Relaxed point defects in CaLa2S4 (I-42d)

Each is one defect in a periodic cell, named by the atoms that it adds and removes. Nearby atoms may have rearranged, and its site needn't be the most stable one. Unless it was free, the lattice is the bulk crystal's, which may come from another functional.

One S vacancy (Ca8La16S31, charge +2), loosely relaxed in r2SCAN:
55
Lattice="-8.6858 8.6858 0 8.6858 8.6858 0 0 8.6858 -8.7503" pbc="T T T"
Ca 0.002 8.655 -8.703
S 5.901 16.724 -8.284
S -5.916 18.015 -8.297
S 2.785 18.001 -8.286
S -2.748 16.757 -8.246
La -3.336 19.554 -7.799
La -3.196 10.848 -7.685
La -5.471 15.207 -7.675
La 3.216 15.207 -7.666
S 2.763 12.398 -7.036
S -2.787 13.64 -7.03
S 5.903 13.645 -7.047
S 2.776 21.082 -7.028
Ca 0.023 21.879 -6.648
Ca -0.002 13.042 -6.545
S 0.631 7.163 -6.108
S 0.52 16.169 -6.078
S -0.602 10.268 -6.04
La 2.203 9.838 -5.462
La 6.498 16.24 -5.463
La 2.303 18.518 -5.456
La -2.278 16.118 -5.44
S -3.346 18.94 -5.018
S -3.688 10.232 -4.863
S 3.684 15.794 -4.857
S -5.026 15.822 -4.824
Ca -4.367 13.013 -4.383
Ca 4.381 13.013 -4.404
S -7.215 12.329 -3.996
S 1.582 12.396 -3.905
S -1.555 13.636 -3.904
S 7.128 13.642 -3.905
La 1.108 6.492 -3.295
La 1.111 15.217 -3.294
La -1.095 10.85 -3.241
La 7.572 10.849 -3.138
S -1.558 8.045 -2.655
S 1.569 9.307 -2.668
S -1.578 16.726 -2.653
S 1.566 18.009 -2.673
Ca -4.34 8.661 -2.193
Ca 4.335 8.655 -2.126
S 4.971 11.432 -1.758
S -3.721 11.475 -1.804
S 3.684 5.881 -1.731
S 3.709 14.595 -1.711
La -2.19 5.493 -1.096
La -6.531 11.903 -1.119
La 2.176 11.872 -1.078
La -2.188 14.19 -1.097
S 0.633 5.863 -0.452
S 0.621 14.563 -0.486
S -0.637 2.76 -0.431
S -0.611 11.326 -0.184
Ca 0.022 8.582 -0.141

One S vacancy (Ca8La16S31, charge +1, atomic moments summing to 0.3 μB), relaxed in r2SCAN:
55
Lattice="-8.6858 8.6858 0 8.6858 8.6858 0 0 8.6858 -8.7503" pbc="T T T"
Ca 0.003 8.67 -8.721
S 5.907 16.738 -8.278
S -5.907 18.004 -8.282
S 2.768 18.003 -8.283
S -2.73 16.769 -8.242
La -3.291 19.557 -7.751
La -3.207 10.855 -7.668
La -5.48 15.198 -7.668
La 3.211 15.21 -7.661
S 2.766 12.405 -7.034
S -2.782 13.649 -7.038
S 5.911 13.644 -7.04
S 2.767 21.084 -7.032
Ca 0.001 13.044 -6.553
Ca 0.014 21.781 -6.587
S 0.626 7.134 -6.106
S -0.614 10.263 -6.06
S 0.559 16.017 -6.1
La 2.199 9.837 -5.46
La 6.507 16.236 -5.467
La 2.199 18.527 -5.462
La -2.237 16.149 -5.444
S 5.173 10.245 -4.961
S -3.716 10.238 -4.862
S 3.697 15.789 -4.857
S -5.005 15.805 -4.836
Ca -4.357 13.008 -4.367
Ca 4.368 13.012 -4.393
S -7.141 12.384 -3.931
S 1.579 12.406 -3.901
S -1.56 13.64 -3.897
S 7.126 13.645 -3.907
La 1.127 6.502 -3.298
La -1.114 10.854 -3.26
La 1.125 15.221 -3.291
La 7.588 10.854 -3.237
S -1.568 8.049 -2.657
S 1.574 9.313 -2.669
S -1.569 16.734 -2.66
S 1.572 18.004 -2.665
Ca -4.348 8.676 -2.207
Ca 4.351 8.673 -2.148
S -3.714 11.47 -1.77
S 3.706 5.903 -1.716
S 4.967 11.442 -1.745
S 3.717 14.603 -1.708
La -2.183 5.476 -1.1
La -6.527 11.899 -1.109
La 2.175 11.881 -1.082
La -2.181 14.185 -1.087
S -0.631 2.757 -0.465
S 0.633 5.873 -0.47
S 0.623 14.571 -0.484
S -0.618 11.362 -0.289
Ca 0.019 8.601 -0.133

One Ca vacancy (Ca7La16S32, charge -2), relaxed in r2SCAN:
55
Lattice="-8.6858 8.6858 0 8.6858 8.6858 0 0 8.6858 -8.7503" pbc="T T T"
S -2.724 16.722 -8.3
S 5.776 16.713 -8.295
S -5.782 18.027 -8.289
S 2.715 18.013 -8.294
La -3.114 10.827 -7.694
La -5.583 15.229 -7.691
La 3.207 15.222 -7.672
La -3.208 19.516 -7.676
S 2.752 12.42 -7.038
S 5.938 13.631 -7.045
S -2.787 13.655 -7.026
S 2.791 21.081 -7.022
Ca 0.016 21.698 -6.552
Ca -0.009 13.045 -6.547
S 0.635 7.059 -6.031
S -0.636 10.308 -6.028
S 0.63 15.794 -6.05
S -0.633 18.949 -6.041
La 2.138 9.812 -5.551
La 6.549 16.241 -5.555
La -2.185 16.222 -5.486
La 2.183 18.524 -5.484
S -3.708 10.264 -4.881
S 4.943 10.266 -4.87
S -4.974 15.789 -4.871
S 3.747 15.788 -4.86
Ca -4.347 13.029 -4.374
Ca 4.339 13.029 -4.372
S -7.108 12.391 -3.881
S 1.576 12.424 -3.895
S 7.103 13.626 -3.895
S -1.581 13.661 -3.88
La 1.151 6.5 -3.272
La -1.152 10.867 -3.27
La 7.557 10.824 -3.199
La 1.128 15.233 -3.205
S -1.573 8.048 -2.706
S 1.578 9.316 -2.706
S -1.623 16.733 -2.722
S 1.627 18.006 -2.725
Ca -4.321 8.7 -2.221
Ca 4.333 8.675 -2.212
S 3.711 5.899 -1.725
S 4.945 11.437 -1.715
S -3.721 11.473 -1.732
S 3.737 14.623 -1.706
La -2.148 5.473 -1.083
La -6.548 11.795 -1.058
La 2.148 11.893 -1.081
La -2.144 14.265 -1.061
S -0.657 2.902 -0.463
S 0.641 5.967 -0.464
S -0.641 11.403 -0.46
S 0.654 14.464 -0.469
Ca -0.007 8.686 0

One La vacancy (Ca8La15S32, charge -3), loosely relaxed in r2SCAN:
55
Lattice="-8.6858 8.6858 0 8.6858 8.6858 0 0 8.6858 -8.7503" pbc="T T T"
Ca -0.148 17.449 -8.689
S -2.852 16.649 -8.307
S 5.898 16.775 -8.308
S -6.046 17.923 -8.302
S 2.722 18.003 -8.298
La -3.171 10.852 -7.655
La -5.52 15.189 -7.652
La 3.165 15.218 -7.651
S 2.637 12.474 -7.019
S -2.781 13.618 -7.014
S 5.837 13.743 -7.015
S 2.727 21.087 -7.022
Ca -0.144 21.638 -6.629
Ca -0.033 13.062 -6.537
S 0.592 7.04 -6.08
S -0.568 10.242 -6.086
S 0.59 15.815 -6.08
S -0.544 18.931 -6
La 2.321 9.879 -5.538
La 6.493 16.226 -5.499
La -2.217 16.395 -5.531
La 2.199 18.499 -5.46
S -3.681 10.238 -4.908
S -4.96 15.767 -4.865
S 3.696 15.796 -4.845
S 5.024 10.215 -4.712
Ca 4.402 12.986 -4.577
Ca -4.308 13 -4.351
S 1.617 12.414 -3.906
S 7.112 13.648 -3.889
S -1.546 13.668 -3.911
S -7.072 12.402 -3.835
La 1.135 6.514 -3.284
La -1.092 10.858 -3.298
La 7.585 10.861 -3.258
La 1.109 15.196 -3.283
S -1.572 8.07 -2.68
S 1.617 9.311 -2.743
S -1.544 16.727 -2.653
S 1.611 17.977 -2.668
Ca 4.385 8.719 -2.216
Ca -4.277 8.744 -1.972
S -3.673 11.506 -1.857
S 3.725 5.95 -1.689
S 5 11.483 -1.653
S 3.696 14.609 -1.708
La -2.184 5.488 -1.073
La 2.189 11.907 -1.111
La -6.375 11.836 -1.036
La -2.211 14.003 -1.036
S -0.544 11.471 -0.553
S -0.571 2.789 -0.465
S 0.599 5.99 -0.491
S 0.597 14.593 -0.491
Ca -0.04 17.347 -0.033

One interstitial S atom (Ca8La16S33, charge -2), loosely relaxed in r2SCAN:
57
Lattice="-8.6858 8.6858 0 8.6858 8.6858 0 0 8.6858 -8.7503" pbc="T T T"
Ca 0.001 17.374 -8.735
S 5.952 16.71 -8.267
S -5.955 18.023 -8.268
S -2.826 16.757 -8.132
S 2.831 17.98 -8.134
La -5.51 15.177 -7.651
La -3.25 19.521 -7.651
La -3.172 10.882 -7.647
La 3.258 15.214 -7.646
S 2.781 12.441 -7.053
S 5.924 13.606 -7.061
S -2.793 13.686 -7.05
S 2.802 21.055 -7.047
Ca 0.012 13.155 -6.682
Ca -0.001 21.57 -6.686
S -0.686 10.608 -6.365
S -8.025 15.427 -6.375
S 0.628 15.834 -6.104
S -0.635 18.898 -6.09
La 2.133 9.95 -5.433
La 6.572 16.114 -5.44
La -2.183 16.229 -5.433
La 2.182 18.516 -5.442
S -4.965 15.798 -4.856
S -3.731 10.278 -4.845
S 4.976 10.28 -4.841
S 3.716 15.795 -4.837
S 0.014 8.689 -4.386
Ca -4.344 13.037 -4.409
Ca 4.347 13.039 -4.343
S -7.096 12.396 -3.917
S 1.585 12.409 -3.912
S 7.106 13.643 -3.901
S -1.58 13.658 -3.922
La 1.257 6.563 -3.318
La -1.254 10.807 -3.324
La 7.547 10.869 -3.319
La 1.141 15.189 -3.324
S -1.526 16.741 -2.656
S 1.538 18.002 -2.664
S -1.916 8.01 -2.386
S 1.935 9.361 -2.389
Ca -4.465 8.692 -2.097
Ca 4.482 8.679 -2.071
S 3.757 5.916 -1.699
S -3.765 11.464 -1.696
S 4.998 11.482 -1.708
S 3.686 14.574 -1.707
La 2.149 3.249 -1.106
La -2.194 5.516 -1.108
La 2.191 11.862 -1.106
La -2.153 14.12 -1.116
S -0.61 2.823 -0.619
S 0.613 14.544 -0.634
S 0.657 5.952 -0.497
S -0.657 11.416 -0.489
Ca -0.001 17.37 -0.018

One interstitial S atom (Ca8La16S33, charge -1, atomic moments summing to 0.7 μB), relaxed in r2SCAN:
57
Lattice="-8.6858 8.6858 0 8.6858 8.6858 0 0 8.6858 -8.7503" pbc="T T T"
Ca -0.028 17.352 -8.687
S 5.922 16.709 -8.265
S -5.943 18.011 -8.341
S -2.833 16.747 -8.157
S 2.838 18.002 -8.174
La -3.206 10.865 -7.68
La -5.51 15.185 -7.664
La -3.191 19.553 -7.69
La 3.267 15.214 -7.645
S 2.78 12.437 -7.073
S 5.913 13.644 -7.026
S -2.8 13.669 -7.048
S 2.771 21.084 -7.043
Ca -0.016 13.078 -6.66
Ca -0.02 21.635 -6.636
S -8.07 15.559 -6.366
S -0.713 10.425 -6.338
S 0.633 15.808 -6.116
S -0.622 18.91 -6.101
La 2.265 9.954 -5.59
La -2.045 7.548 -5.404
La -2.173 16.229 -5.445
La 2.184 18.512 -5.45
S -3.727 10.285 -4.855
S 5.002 10.295 -4.862
S -4.989 15.836 -4.853
S 3.746 15.812 -4.848
Ca -4.349 13.037 -4.425
Ca 4.363 13.058 -4.341
S 0.309 8.821 -4.204
S 1.584 12.332 -3.909
S -7.095 12.366 -3.929
S -1.58 13.661 -3.924
S 7.137 13.665 -3.899
La 1.243 6.459 -3.284
La -1.262 10.855 -3.318
La 7.543 10.862 -3.31
La 1.155 15.165 -3.342
S -1.557 16.733 -2.655
S 1.509 17.984 -2.689
S -1.897 8.033 -2.442
S 1.734 9.233 -2.191
Ca -4.469 8.704 -2.143
Ca 4.437 8.671 -2.12
S 3.741 5.907 -1.716
S -3.753 11.48 -1.72
S 4.959 11.465 -1.735
S 3.691 14.578 -1.715
La -2.189 5.514 -1.107
La -6.531 11.901 -1.108
La 2.166 11.899 -1.083
La -2.163 14.142 -1.095
S -0.63 2.803 -0.583
S 0.623 14.548 -0.622
S 0.645 5.91 -0.478
S -0.665 11.447 -0.48
Ca -0.032 17.356 -0.03

One interstitial Ca atom (Ca9La16S32, charge +2), loosely relaxed in r2SCAN:
57
Lattice="-8.6858 8.6858 0 8.6858 8.6858 0 0 8.6858 -8.7503" pbc="T T T"
Ca 0.003 17.399 -8.715
S 5.914 16.79 -8.405
S -2.77 16.699 -8.254
S -5.91 18.013 -8.252
S 2.778 18.011 -8.284
La 3.185 15.207 -7.751
La -3.135 19.54 -7.665
La 5.409 19.538 -7.658
La -5.492 15.187 -7.553
S 2.786 12.379 -7.061
S 5.927 13.685 -7.065
S 2.787 21.071 -7.026
S -2.761 13.601 -6.913
Ca 0.022 21.692 -6.606
Ca 0.069 13.014 -6.421
S 0.667 7.114 -6.108
S -0.627 10.259 -6.112
S 0.611 15.8 -6.104
S -0.626 18.94 -6.089
La 6.66 16.405 -5.785
La 2.144 9.759 -5.469
La 2.168 18.526 -5.471
La -2.163 16.23 -5.449
S 3.65 15.806 -5.031
S 4.983 10.187 -4.889
S -3.699 10.219 -4.837
S -4.971 15.804 -4.806
Ca 4.218 12.782 -4.727
Ca -4.341 13.021 -4.333
S 7.166 13.59 -3.958
S -7.113 12.395 -3.903
S 1.572 12.386 -3.921
S -1.538 13.655 -3.889
La 1.135 6.513 -3.284
La 7.556 10.834 -3.286
La -1.126 10.876 -3.274
La 1.105 15.198 -3.287
Ca 5.327 15.207 -3.273
S 1.584 9.314 -2.665
S -1.532 16.74 -2.671
S -1.506 8.125 -2.604
S 1.577 18.004 -2.648
Ca 4.358 8.701 -2.229
S 3.705 5.917 -1.75
Ca -4.46 8.946 -1.828
S -3.705 11.538 -1.69
S 4.983 11.497 -1.73
S 3.641 14.597 -1.528
La 2.143 3.272 -1.091
La 2.168 11.881 -1.094
La -2.168 14.172 -1.116
La -2.024 5.296 -0.785
S 0.663 5.918 -0.464
S -0.624 11.462 -0.469
S 0.609 14.595 -0.474
S -0.623 2.77 -0.445
Ca 0.055 17.387 -0.139

One interstitial Ca atom (Ca9La16S32, charge +1, atomic moments summing to 0.5 μB), loosely relaxed in r2SCAN:
57
Lattice="-8.6858 8.6858 0 8.6858 8.6858 0 0 8.6858 -8.7503" pbc="T T T"
Ca 0.025 17.398 -8.722
S 5.888 16.798 -8.396
S -2.733 16.706 -8.254
S -5.9 18.014 -8.264
S 2.778 18.028 -8.292
La -3.256 10.903 -7.703
La 3.218 15.229 -7.729
La -3.133 19.512 -7.697
La -5.534 15.208 -7.517
S 2.735 12.384 -7.096
S 5.887 13.661 -7.082
S 2.773 21.086 -7.041
S -2.752 13.627 -6.819
Ca -0.003 21.709 -6.622
Ca 0.071 13.034 -6.381
S 0.641 7.158 -6.103
S -0.628 10.305 -6.119
S 0.654 15.812 -6.081
S -0.612 18.938 -6.096
La -2.099 7.804 -5.693
La 2.12 9.745 -5.47
La 2.183 18.542 -5.465
La -2.147 16.235 -5.445
S 4.975 10.175 -4.915
S -3.711 10.271 -4.88
Ca 4.179 12.755 -4.868
S 3.714 15.754 -4.931
S -4.967 15.811 -4.778
Ca -4.311 13.029 -4.329
S 7.343 13.548 -4.087
S -7.038 12.382 -3.911
S 1.597 12.401 -3.911
S -1.504 13.661 -3.847
La 1.111 6.492 -3.293
La -1.131 10.853 -3.27
La 7.556 10.855 -3.294
La 1.12 15.215 -3.257
Ca 5.386 14.852 -3.219
S -1.632 8.078 -2.718
S 1.537 9.304 -2.656
S -1.55 16.754 -2.665
S 1.579 18.008 -2.65
Ca 4.344 8.715 -2.205
Ca -4.424 8.855 -1.911
S 4.98 11.584 -1.811
S 3.696 5.92 -1.737
S -3.7 11.508 -1.71
S 3.592 14.7 -1.456
La -6.526 11.941 -1.113
La 2.181 11.907 -1.087
La -2.187 14.179 -1.105
La -2.065 5.295 -0.679
S -0.614 2.763 -0.468
S 0.653 5.936 -0.468
S -0.614 11.453 -0.471
S 0.579 14.597 -0.448
Ca 0.029 17.389 -0.1

One interstitial La atom (Ca8La17S32, charge +3), loosely relaxed in r2SCAN:
57
Lattice="-8.6858 8.6858 0 8.6858 8.6858 0 0 8.6858 -8.7503" pbc="T T T"
S -2.876 16.679 -8.668
S 5.935 16.75 -8.396
S -6.007 18.036 -8.173
S 2.797 17.967 -8.207
La -5.47 15.156 -7.66
La 3.206 15.189 -7.739
La -3.138 19.576 -7.641
La 5.41 19.445 -7.547
S 6.006 13.645 -7.063
S 2.796 12.404 -7.025
S 2.839 21.015 -6.977
S -2.787 13.595 -6.923
Ca 0.099 21.649 -6.713
Ca 0.044 13.001 -6.414
S 0.724 7.043 -6.151
S -0.672 10.24 -6.09
S 0.601 15.797 -6.135
S -0.65 18.914 -6.129
La 6.751 16.239 -5.807
La -2.17 16.256 -5.529
La 2.117 18.479 -5.47
La 2.149 9.801 -5.419
S 3.638 15.633 -4.995
S 4.987 10.222 -4.888
S -4.922 15.789 -4.9
S -3.725 9.983 -4.568
Ca 4.232 12.88 -4.54
Ca -4.376 13.031 -4.341
S 1.517 12.349 -3.918
S -7.235 12.397 -3.903
S -1.582 13.699 -3.937
S 6.853 13.79 -3.795
La 1.294 6.541 -3.33
La 7.504 10.838 -3.336
La -1.126 10.958 -3.284
La 1.056 15.124 -3.323
La -3.381 7.25 -2.921
S -0.95 8.192 -2.886
S -1.547 16.723 -2.75
S 1.418 17.98 -2.694
S 1.822 9.347 -2.609
Ca 4.446 8.667 -2.214
S 3.719 5.943 -1.767
Ca -4.832 9.399 -1.731
S 5.042 11.357 -1.624
S -3.709 11.711 -1.631
S 3.662 14.297 -1.637
La 2.2 11.785 -1.085
La -2.15 14.205 -1.116
La 2.046 3.416 -1.041
La -2.046 5.065 -0.816
S 0.647 5.902 -0.5
S -0.616 11.431 -0.478
S 0.655 14.577 -0.507
S -0.612 2.702 -0.421
Ca 0.024 8.674 -0.079
Ca 0.044 17.359 -0.145

One interstitial La atom (Ca8La17S32, charge +2, atomic moments summing to 0.5 μB), relaxed in r2SCAN:
57
Lattice="-8.6858 8.6858 0 8.6858 8.6858 0 0 8.6858 -8.7503" pbc="T T T"
S -2.845 16.693 -8.634
S 5.929 16.75 -8.387
S -5.997 18.03 -8.185
S 2.787 17.967 -8.206
La -5.464 15.158 -7.657
La 3.188 15.191 -7.743
La -3.257 10.784 -7.555
La -3.138 19.576 -7.635
S 5.99 13.649 -7.058
S 2.787 12.402 -7.037
S 2.816 21.02 -6.994
S -2.811 13.602 -6.89
Ca 0.071 21.654 -6.688
Ca 0.028 13.005 -6.441
S 0.718 7.044 -6.141
S -0.662 10.243 -6.091
S 0.596 15.794 -6.128
S -0.647 18.916 -6.125
La 6.73 16.244 -5.783
La -2.171 16.253 -5.527
La 2.124 18.469 -5.466
La 2.158 9.811 -5.422
S 3.645 15.628 -5.018
S 4.99 10.215 -4.89
S -4.935 15.793 -4.892
S -3.727 10.04 -4.596
Ca 4.258 12.895 -4.557
Ca -4.369 13.031 -4.358
S -7.211 12.394 -3.917
S 1.523 12.361 -3.93
S -1.573 13.711 -3.925
S 6.888 13.76 -3.773
La 1.275 6.527 -3.309
La 7.502 10.886 -3.317
La -1.144 10.97 -3.296
La 1.071 15.142 -3.314
La -3.377 7.231 -2.894
S -0.941 8.218 -2.93
S -1.545 16.731 -2.744
S 1.433 17.987 -2.689
S 1.837 9.337 -2.617
Ca 4.45 8.662 -2.208
S 3.728 5.94 -1.767
Ca -4.797 9.375 -1.757
S 5.025 11.341 -1.623
S -3.707 11.707 -1.627
S 3.625 14.29 -1.635
La 2.039 3.395 -1.054
La 2.196 11.77 -1.097
La -2.146 14.203 -1.107
La -2.066 5.078 -0.829
S 0.653 5.89 -0.488
S -0.615 11.417 -0.482
S 0.643 14.566 -0.497
S -0.603 2.665 -0.43
Ca 0.02 8.656 -0.082
Ca 0.04 17.343 -0.146

S in place of one Ca atom (Ca7La16S33, charge +2), loosely relaxed in r2SCAN:
56
Lattice="-8.6858 8.6858 0 8.6858 8.6858 0 0 8.6858 -8.7503" pbc="T T T"
S 6.325 16.922 -8.412
S -2.719 16.759 -8.305
S 2.947 17.898 -8.276
S -5.766 18.027 -8.301
La -5.617 15.245 -7.674
La -3.257 10.962 -7.553
La 3.066 15.064 -7.612
La -3.222 19.556 -7.637
S -2.706 13.669 -7.065
S 2.741 12.325 -6.989
S 5.855 13.781 -7.039
S 2.806 21.069 -7.021
Ca 0.029 21.748 -6.615
Ca 0.009 13.064 -6.354
S 0.631 15.818 -6.095
S -0.616 18.93 -6.12
S 0.635 7.09 -5.997
S -0.667 10.347 -5.986
La -2.186 16.278 -5.596
La 2.116 9.777 -5.522
La 2.214 18.487 -5.486
La -2.11 7.614 -5.416
S 3.74 15.807 -4.869
S 4.997 10.229 -4.824
S -3.718 10.265 -4.796
S -4.941 15.811 -4.844
Ca 4.311 13.033 -4.375
Ca -4.353 13.07 -4.345
S -7.116 12.388 -3.893
S 1.556 12.393 -3.875
S 7.088 13.69 -3.901
S -1.58 13.849 -3.861
La 7.547 10.974 -3.446
La 1.145 6.468 -3.237
La -1.13 10.895 -3.236
La 1.199 15.188 -3.231
S 1.572 18.004 -2.723
S -1.549 8.078 -2.638
S 1.548 9.308 -2.632
S -1.436 16.677 -2.523
Ca -4.347 8.721 -2.186
Ca 4.254 8.717 -2.239
S -3.678 11.506 -1.72
S 5.05 11.469 -1.679
S 3.682 14.622 -1.719
S 3.737 5.965 -1.64
La -2.268 5.611 -1.119
La -6.454 11.767 -1.095
La 2.187 11.887 -1.082
La -2.14 14.057 -1.033
S 8.057 8.863 -0.665
S -0.595 2.254 -0.504
S 0.536 5.545 -0.455
S 0.641 14.473 -0.46
S -0.62 11.421 -0.422
Ca 0.049 8.686 -0.022

S in place of one Ca atom (Ca7La16S33, charge +4), loosely relaxed in r2SCAN:
56
Lattice="-8.6858 8.6858 0 8.6858 8.6858 0 0 8.6858 -8.7503" pbc="T T T"
S 6.115 16.814 -8.457
S 3.111 17.874 -8.37
S -2.777 16.737 -8.296
S -5.857 18.011 -8.339
La -3.084 10.96 -7.645
La 3.097 15.072 -7.6
La -5.525 15.248 -7.576
La -3.24 19.526 -7.62
S 5.858 13.732 -7.057
S -2.845 13.707 -7.008
S 2.63 21.104 -7.03
S 2.776 12.354 -6.858
Ca -0.072 13.016 -6.559
Ca -0.116 21.688 -6.588
S 0.636 15.817 -6.096
S -0.639 18.907 -6.096
S 0.641 7.039 -5.977
S -0.663 10.271 -6.028
La 2.243 18.404 -5.724
La -2.186 16.275 -5.598
La 2.097 9.754 -5.544
La -2.12 7.595 -5.402
S -3.728 10.236 -4.881
S 4.978 10.159 -4.82
S -4.945 15.768 -4.773
S 3.714 15.797 -4.81
Ca -4.275 12.993 -4.378
Ca 4.353 12.989 -4.369
S -1.545 13.733 -3.913
S 7.205 13.673 -3.914
S 1.56 12.353 -3.843
S -7.036 11.817 -3.748
La 1.21 15.064 -3.402
La -1.123 10.882 -3.267
La 7.452 10.96 -3.286
La 1.142 6.529 -3.201
S 1.589 18.6 -2.857
S -1.57 8.058 -2.621
S 1.533 9.277 -2.641
S -1.365 16.718 -2.499
Ca 4.28 8.668 -2.309
Ca -4.313 8.716 -2.129
S 4.995 11.454 -1.763
S 3.659 5.874 -1.688
S -3.721 11.462 -1.708
S 3.519 14.562 -1.625
La -2.208 5.486 -1.088
La 2.278 11.745 -1.088
La -2.311 13.971 -1.134
La 2.137 3.223 -0.813
S -0.694 2.911 -0.48
S -0.562 11.628 -0.452
S 0.392 15.086 -0.479
S -0.649 16.921 -0.534
S 0.599 5.93 -0.414
Ca -0.046 8.712 -0.055

S in place of one Ca atom (Ca7La16S33, charge -2), relaxed in r2SCAN:
56
Lattice="-8.6858 8.6858 0 8.6858 8.6858 0 0 8.6858 -8.7503" pbc="T T T"
S 5.447 16.916 -8.39
S 7.474 16.555 -8.264
S -2.717 16.751 -8.323
S -5.781 18.012 -8.291
S 2.707 17.972 -8.286
La -3.096 10.979 -7.659
La 3.125 15.146 -7.659
La -5.535 15.225 -7.693
La -3.208 19.536 -7.695
S 2.722 12.385 -7.053
S 5.884 13.677 -7.073
S -2.761 13.724 -7.032
S 2.829 21.069 -7.027
Ca 0.034 21.707 -6.573
Ca -0.002 13.058 -6.526
S -0.619 18.959 -6.054
S 0.739 7.028 -5.964
S -0.622 10.374 -5.993
S 0.636 15.791 -6.046
La 2.132 9.814 -5.56
La 6.597 16.258 -5.598
La -2.163 16.253 -5.511
La 2.201 18.516 -5.486
S -3.694 10.276 -4.887
S 4.944 10.288 -4.89
S -4.924 15.794 -4.854
S 3.753 15.8 -4.889
Ca 4.36 13.047 -4.366
Ca -4.329 13.039 -4.311
S -7.098 12.384 -3.892
S 1.614 12.43 -3.894
S 7.122 13.633 -3.927
S -1.557 13.673 -3.872
La 1.184 6.489 -3.25
La -1.146 10.883 -3.257
La 7.57 10.838 -3.216
La 1.163 15.22 -3.214
S -1.651 16.762 -2.773
S -1.555 8.051 -2.727
S 1.572 9.323 -2.717
S 1.627 17.992 -2.73
Ca 4.312 8.696 -2.353
Ca -4.307 8.699 -2.246
S 3.718 5.876 -1.722
S 4.967 11.45 -1.73
S -3.722 11.452 -1.741
S 3.78 14.639 -1.733
La -2.127 5.509 -1.122
La -6.551 11.755 -1.076
La 2.183 11.858 -1.097
La -2.079 14.326 -1.051
S -0.663 2.932 -0.474
S 0.639 5.967 -0.452
S -0.63 11.403 -0.455
S 0.778 14.356 -0.5
Ca -0.009 8.689 -0.025

S in place of one Ca atom (Ca7La16S33, charge -4), loosely relaxed in r2SCAN:
56
Lattice="-8.6858 8.6858 0 8.6858 8.6858 0 0 8.6858 -8.7503" pbc="T T T"
S -5.038 18.054 -8.373
S -2.383 16.675 -8.275
S 5.727 16.724 -8.294
S 2.746 18.02 -8.283
S 0.812 8.989 -8.203
La -6.015 15.465 -7.837
La -3.146 10.843 -7.69
La 3.166 15.174 -7.724
La -2.953 19.537 -7.687
S 5.928 13.658 -7.06
S 2.677 12.403 -7.033
S -2.775 13.616 -6.997
S 2.745 21.145 -7.031
Ca -0.046 13.057 -6.519
Ca -0.003 21.643 -6.47
S 0.632 15.791 -6.046
S -0.591 18.945 -5.974
S 0.5 6.861 -5.866
S -0.76 10.417 -5.894
La 2.047 9.76 -5.776
La 6.511 16.257 -5.578
La -2.231 16.182 -5.528
La 2.187 18.524 -5.499
S -5.047 15.791 -4.996
S -3.767 10.279 -4.854
S 4.937 10.265 -4.911
S 3.744 15.738 -4.913
Ca -4.417 13.048 -4.37
Ca 4.292 12.985 -4.413
S 1.551 12.418 -3.888
S 7.003 13.603 -3.853
S -1.612 13.686 -3.884
S -7.124 12.318 -3.768
La 1.161 6.439 -3.205
La -1.175 10.898 -3.208
La 7.508 10.858 -3.197
La 1.088 15.186 -3.244
S -1.583 8.05 -2.755
S 1.562 9.313 -2.765
S 1.674 17.883 -2.808
S -1.653 16.762 -2.75
Ca 4.293 8.735 -2.359
Ca -4.262 8.727 -2.297
S 3.718 6.051 -1.797
S 4.893 11.438 -1.734
S -3.703 11.588 -1.731
S 3.685 14.68 -1.691
La 2.161 11.892 -1.081
La -2.238 14.329 -1.1
La -2.194 5.535 -1.026
La -6.694 11.291 -0.852
S 0.535 14.339 -0.562
S -0.805 2.995 -0.479
S 0.638 5.949 -0.455
S -0.552 11.336 -0.434
Ca 0.126 8.661 -0.094

S in place of one Ca atom (Ca7La16S33, charge +1, atomic moments summing to 0.7 μB), loosely relaxed in r2SCAN:
56
Lattice="-8.6858 8.6858 0 8.6858 8.6858 0 0 8.6858 -8.7503" pbc="T T T"
S 6.33 16.996 -8.412
S -2.724 16.767 -8.316
S 2.944 17.891 -8.275
S -5.762 18.033 -8.3
La -5.631 15.249 -7.687
La 3.068 15.059 -7.606
La -3.186 19.557 -7.637
La -3.288 10.965 -7.542
S -2.726 13.668 -7.085
S 5.874 13.804 -7.105
S 2.755 12.327 -7
S 2.784 21.069 -7.029
Ca -0.006 21.738 -6.589
Ca 0.007 13.026 -6.398
S 0.619 15.802 -6.111
S -0.616 18.943 -6.081
S 0.627 7.078 -6.001
S -0.667 10.309 -5.935
La -2.198 16.234 -5.563
La 2.129 9.779 -5.518
La 2.2 18.484 -5.486
La -2.118 7.595 -5.432
S 4.966 10.258 -4.853
S -4.97 15.788 -4.867
S 3.74 15.794 -4.876
S -3.731 10.259 -4.799
Ca 4.317 13.027 -4.366
Ca -4.356 13.056 -4.34
S -7.112 12.383 -3.884
S 1.571 12.402 -3.873
S 7.093 13.62 -3.901
S -1.576 13.667 -3.929
La -1.12 19.531 -3.356
La 1.145 6.465 -3.252
La -1.123 10.877 -3.214
La 1.135 15.224 -3.233
S -1.586 16.689 -2.769
S -1.553 8.042 -2.657
S 1.609 18.012 -2.741
S 1.564 9.291 -2.628
Ca 4.327 8.717 -2.281
Ca -4.336 8.716 -2.194
S -3.665 11.502 -1.704
S 5.055 11.467 -1.664
S 3.672 14.622 -1.725
S 3.736 5.971 -1.64
La -2.277 5.584 -1.137
La -6.433 11.783 -1.108
La 2.187 11.888 -1.101
La -2.122 14.145 -1.135
S 0.535 5.623 -0.473
S 0.628 14.506 -0.472
S -0.587 11.423 -0.413
S -0.56 2.42 -0.345
S 8.159 9.029 -0.308
Ca 0.046 8.652 -0.013
